Relaxed structures from a DFT study of these cases:
- Ta (Im-3m)
- pseudomorphic Ta on Ir(111)

They can include metastable forms and reference structures, such as a clean host or a free molecule. Learned potentials proposed many of the starting structures, and made any amorphous part.

Whole layers (Ir8Ta), relaxed in r2SCAN+rVV10 with the first 2 atoms held:
9
Lattice="2.7111 0 0 1.3555 2.3478 0 0 0 37.5" pbc="T T F"
Ir 1.355 0.783 2
Ir 2.711 1.565 4.214
Ir 4.064 2.346 6.406
Ir 1.35 0.78 8.627
Ir 2.704 1.561 10.844
Ir 4.057 2.343 13.054
Ir 1.345 0.777 15.253
Ir 2.7 1.559 17.528
Ta 4.055 2.341 19.801

Whole layers (Ir8Ta), relaxed in r2SCAN+rVV10 with the first 2 atoms held:
9
Lattice="2.7111 0 0 1.3555 2.3478 0 0 0 37.5" pbc="T T F"
Ir 1.355 0.783 2
Ir 2.711 1.565 4.214
Ir 0 0 6.409
Ir 1.355 0.782 8.632
Ir 2.71 1.565 10.846
Ir 4.066 2.347 13.059
Ir 1.354 0.782 15.262
Ir 2.71 1.565 17.528
Ta 1.354 0.782 19.786

Whole layers (Ir8Ta), relaxed in PBEsol with the first 2 atoms held:
9
Lattice="2.7085 0 0 1.3542 2.3456 0 0 0 37.4648" pbc="T T F"
Ir 1.354 0.782 1.998
Ir 2.708 1.564 4.21
Ir 0 0 6.402
Ir 1.355 0.782 8.621
Ir 2.71 1.565 10.832
Ir 0.001 0.001 13.042
Ir 1.356 0.783 15.242
Ir 2.71 1.565 17.503
Ta 1.356 0.783 19.756

Whole layers (Ir8Ta), relaxed in rev-vdW-DF2 with the first 2 atoms held:
9
Lattice="2.7288 0 0 1.3644 2.3632 0 0 0 37.7456" pbc="T T F"
Ir 1.364 0.788 2.013
Ir 2.729 1.575 4.241
Ir 0 0 6.449
Ir 1.365 0.788 8.685
Ir 2.729 1.576 10.913
Ir 0 0 13.139
Ir 1.365 0.788 15.355
Ir 2.729 1.576 17.637
Ta 1.365 0.788 19.901

Whole layers (Ir8Ta), relaxed in RPBE with the first 2 atoms held:
9
Lattice="2.7481 0 0 1.374 2.3799 0 0 0 38.0126" pbc="T T F"
Ir 1.374 0.793 2.027
Ir 2.748 1.587 4.271
Ir 0.001 0.001 6.492
Ir 1.377 0.795 8.744
Ir 2.752 1.589 10.988
Ir 0.005 0.003 13.229
Ir 1.38 0.796 15.461
Ir 2.754 1.59 17.76
Ta 1.38 0.796 20.043

Whole layers (Ir8Ta2), relaxed in r2SCAN+rVV10 with the first 2 atoms held:
10
Lattice="2.7111 0 0 1.3555 2.3478 0 0 0 37.5" pbc="T T F"
Ir 1.355 0.783 2
Ir 2.711 1.565 4.214
Ir 0 0 6.408
Ir 1.356 0.783 8.63
Ir 2.711 1.566 10.844
Ir 2.711 0.001 13.055
Ir 1.355 0.784 15.259
Ir 2.711 1.567 17.52
Ta 1.355 0.785 19.799
Ta 2.709 1.571 22.411

Whole layers (Ir8Ta2), relaxed in r2SCAN+rVV10 with the first 2 atoms held:
10
Lattice="2.7111 0 0 1.3555 2.3478 0 0 0 37.5" pbc="T T F"
Ir 1.355 0.783 2
Ir 2.711 1.565 4.214
Ir 1.355 2.347 6.408
Ir 1.355 0.78 8.629
Ir 2.711 1.561 10.844
Ir 1.355 2.344 13.055
Ir 1.355 0.779 15.259
Ir 2.711 1.573 17.523
Ta 1.355 0.78 19.799
Ta 2.711 0.818 22.329

Whole layers (Ir8Ta2), relaxed in PBEsol with the first 2 atoms held:
10
Lattice="2.7085 0 0 1.3542 2.3456 0 0 0 37.4648" pbc="T T F"
Ir 1.354 0.782 1.998
Ir 2.708 1.564 4.21
Ir 2.708 0.003 6.402
Ir 1.354 0.787 8.621
Ir 2.709 1.57 10.833
Ir 2.709 0.009 13.042
Ir 1.354 0.792 15.244
Ir 2.709 1.588 17.502
Ta 1.354 0.791 19.775
Ta 2.709 0.835 22.3

Whole layers (Ir8Ta2), relaxed in rev-vdW-DF2 with the first 2 atoms held:
10
Lattice="2.7288 0 0 1.3644 2.3632 0 0 0 37.7456" pbc="T T F"
Ir 1.364 0.788 2.013
Ir 2.729 1.575 4.241
Ir 1.364 2.363 6.449
Ir 1.364 0.787 8.685
Ir 2.729 1.573 10.914
Ir 1.364 2.361 13.139
Ir 1.365 0.786 15.357
Ir 2.729 1.586 17.637
Ta 1.365 0.783 19.92
Ta 2.728 0.823 22.454

Whole layers (Ir8Ta2), relaxed in RPBE with the first 2 atoms held:
10
Lattice="2.7481 0 0 1.374 2.3799 0 0 0 38.0126" pbc="T T F"
Ir 1.374 0.793 2.027
Ir 2.748 1.587 4.271
Ir 0 0 6.493
Ir 1.374 0.793 8.745
Ir 2.748 1.586 10.99
Ir 0 0 13.231
Ir 1.374 0.794 15.465
Ir 2.748 1.6 17.761
Ta 1.374 0.793 20.066
Ta 2.749 0.831 22.625

Whole layers (Ir8Ta3), relaxed in r2SCAN+rVV10 with the first 2 atoms held:
11
Lattice="2.7111 0 0 1.3555 2.3478 0 0 0 37.5" pbc="T T F"
Ir 1.355 0.783 2
Ir 2.711 1.565 4.214
Ir 0.001 0 6.407
Ir 1.357 0.783 8.629
Ir 2.713 1.565 10.843
Ir 0.004 0 13.054
Ir 1.36 0.784 15.257
Ir 2.717 1.572 17.521
Ta 1.358 0.779 19.797
Ta 2.715 0.803 22.388
Ta 2.042 1.974 24.935

Whole layers (Ir8Ta3), relaxed in PBEsol with the first 2 atoms held:
11
Lattice="2.7085 0 0 1.3542 2.3456 0 0 0 37.4648" pbc="T T F"
Ir 1.354 0.782 1.998
Ir 2.708 1.564 4.21
Ir 2.708 0.001 6.402
Ir 1.354 0.783 8.62
Ir 2.707 1.566 10.833
Ir 2.708 0.003 13.042
Ir 1.353 0.787 15.244
Ir 2.708 1.575 17.501
Ta 1.35 0.783 19.775
Ta 2.704 0.824 22.362
Ta 2.038 1.992 24.899

Whole layers (Ir8Ta3), relaxed in rev-vdW-DF2 with the first 2 atoms held:
11
Lattice="2.7288 0 0 1.3644 2.3632 0 0 0 37.7456" pbc="T T F"
Ir 1.364 0.788 2.013
Ir 2.729 1.575 4.241
Ir 0 0 6.449
Ir 1.365 0.788 8.685
Ir 2.729 1.575 10.914
Ir 0.001 0 13.139
Ir 1.365 0.789 15.357
Ir 2.731 1.582 17.637
Ta 1.362 0.783 19.92
Ta 2.727 0.814 22.518
Ta 2.055 1.991 25.067

Whole layers (Ir8Ta3), relaxed in RPBE with the first 2 atoms held:
11
Lattice="2.7481 0 0 1.374 2.3799 0 0 0 38.0126" pbc="T T F"
Ir 1.374 0.793 2.027
Ir 2.748 1.587 4.271
Ir 0 0 6.493
Ir 1.375 0.793 8.745
Ir 2.75 1.586 10.99
Ir 1.377 2.379 13.23
Ir 1.377 0.794 15.464
Ir 2.753 1.592 17.761
Ta 1.376 0.787 20.065
Ta 2.753 0.811 22.694
Ta 2.073 2.001 25.269

Whole layers (Ir8Ta), relaxed in r2SCAN+rVV10 with the first 2 atoms held:
9
Lattice="2.7111 0 0 1.3555 2.3478 0 0 0 37.5" pbc="T T F"
Ir 1.355 0.783 2
Ir 2.711 1.565 4.214
Ir 0.001 0.001 6.406
Ir 1.358 0.784 8.629
Ir 2.714 1.567 10.841
Ir 0.004 0.002 13.04
Ir 1.36 0.785 15.311
Ta 2.716 1.568 17.628
Ir 0.005 0.003 19.843

Whole layers (Ir8Ta), relaxed in r2SCAN+rVV10 with the first 2 atoms held:
9
Lattice="2.7111 0 0 1.3555 2.3478 0 0 0 37.5" pbc="T T F"
Ir 1.355 0.783 2
Ir 2.711 1.565 4.214
Ir 0 0 6.407
Ir 1.356 0.783 8.63
Ir 2.712 1.565 10.843
Ir 0.001 0 13.04
Ir 1.356 0.783 15.316
Ta 2.712 1.566 17.619
Ir 1.357 0.783 19.815

Whole layers (Ir8Ta), relaxed in PBEsol with the first 2 atoms held:
9
Lattice="2.7085 0 0 1.3542 2.3456 0 0 0 37.4648" pbc="T T F"
Ir 1.354 0.782 1.998
Ir 2.708 1.564 4.21
Ir 0 0 6.402
Ir 1.354 0.782 8.623
Ir 2.708 1.563 10.834
Ir 4.062 2.345 13.031
Ir 1.354 0.782 15.3
Ta 2.708 1.563 17.604
Ir 1.354 0.782 19.794

Whole layers (Ir8Ta), relaxed in rev-vdW-DF2 with the first 2 atoms held:
9
Lattice="2.7288 0 0 1.3644 2.3632 0 0 0 37.7456" pbc="T T F"
Ir 1.364 0.788 2.013
Ir 2.729 1.575 4.241
Ir 0 0 6.45
Ir 1.365 0.788 8.688
Ir 2.729 1.576 10.917
Ir 0 0 13.129
Ir 1.365 0.788 15.422
Ta 2.729 1.576 17.733
Ir 1.365 0.788 19.935

Whole layers (Ir8Ta), relaxed in RPBE with the first 2 atoms held:
9
Lattice="2.7481 0 0 1.374 2.3799 0 0 0 38.0126" pbc="T T F"
Ir 1.374 0.793 2.027
Ir 2.748 1.587 4.271
Ir 0.001 0.001 6.494
Ir 1.375 0.794 8.749
Ir 2.75 1.588 10.993
Ir 0.002 0.002 13.221
Ir 1.376 0.795 15.531
Ta 2.75 1.588 17.863
Ir 1.376 0.795 20.082
